Relaxed surfaces of ScTeRh (F-43m)

Miller indices refer to the conventional cell with roughly a = 6.3 Å. A slab's termination, or an adsorbate's site, needn't be the most stable one. Unless it was free, the lattice is the bulk crystal's, which may come from another functional.

A (110) slab (4 Rh, 4 Sc and 4 Te atoms), relaxed in RPBE:
12
Lattice="4.4978 0 0 0 6.3608 0 0 0 21.6467" pbc="T T F"
Te 0 3.257 7.281
Sc 0 0.063 7.616
Rh 2.249 1.55 7.674
Sc 2.249 3.14 9.636
Rh 0 4.781 9.712
Te 2.249 6.291 9.743
Rh 2.249 1.601 11.935
Te 0 3.11 11.904
Sc 0 6.321 12.011
Sc 2.249 3.244 14.03
Rh 0 4.73 13.973
Te 2.249 0.077 14.366

A (110) slab with H added as an adsorbate (1 H, 8 Rh, 8 Sc and 8 Te atoms), relaxed in RPBE with the first 12 atoms held:
25
Lattice="4.4978 6.3608 0 -4.4978 6.3608 0 0 0 21.6467" pbc="T T F"
Te 0 3.257 6.031
Te 0 9.618 6.031
Sc 0 0.063 6.366
Sc 0 6.424 6.366
Rh -2.249 7.91 6.424
Rh 2.249 7.91 6.424
Sc -2.249 9.501 8.386
Sc 2.249 9.501 8.386
Rh 0 4.781 8.462
Te -2.249 6.291 8.493
Te 2.249 6.291 8.493
Rh 0 11.142 8.462
Te -0.008 3.129 10.631
Rh 2.257 7.942 10.685
Rh -2.257 7.952 10.677
Te 0.006 9.46 10.672
Sc -0.002 6.32 10.762
Sc 0 12.668 10.772
Rh 0.016 11.068 12.729
Sc 2.23 3.176 12.833
Sc -2.225 3.158 12.87
Rh -0.088 4.62 12.884
Te -2.213 6.383 13.035
Te 2.226 6.375 13.065
H 0.391 3.287 13.878

A (110) slab with H added as an adsorbate (1 H, 8 Rh, 8 Sc and 8 Te atoms), relaxed in RPBE with the first 12 atoms held:
25
Lattice="4.4978 6.3608 0 -4.4978 6.3608 0 0 0 21.6467" pbc="T T F"
Te 0 3.257 6.031
Te 0 9.618 6.031
Sc 0 0.063 6.366
Sc 0 6.424 6.366
Rh -2.249 7.91 6.424
Rh 2.249 7.91 6.424
Sc -2.249 9.501 8.386
Sc 2.249 9.501 8.386
Rh 0 4.781 8.462
Te -2.249 6.291 8.493
Te 2.249 6.291 8.493
Rh 0 11.142 8.462
Te 0 9.488 10.618
Te 0 3.097 10.684
Rh -2.236 7.947 10.686
Rh 2.236 7.947 10.686
Sc 0 12.69 10.75
Sc 0 6.3 10.783
Rh 0 4.7 12.737
Sc -2.197 9.515 12.863
Sc 2.197 9.515 12.863
Rh 0 10.99 12.861
Te -2.282 6.367 13.051
Te 2.282 6.367 13.051
H 0 9.543 13.805
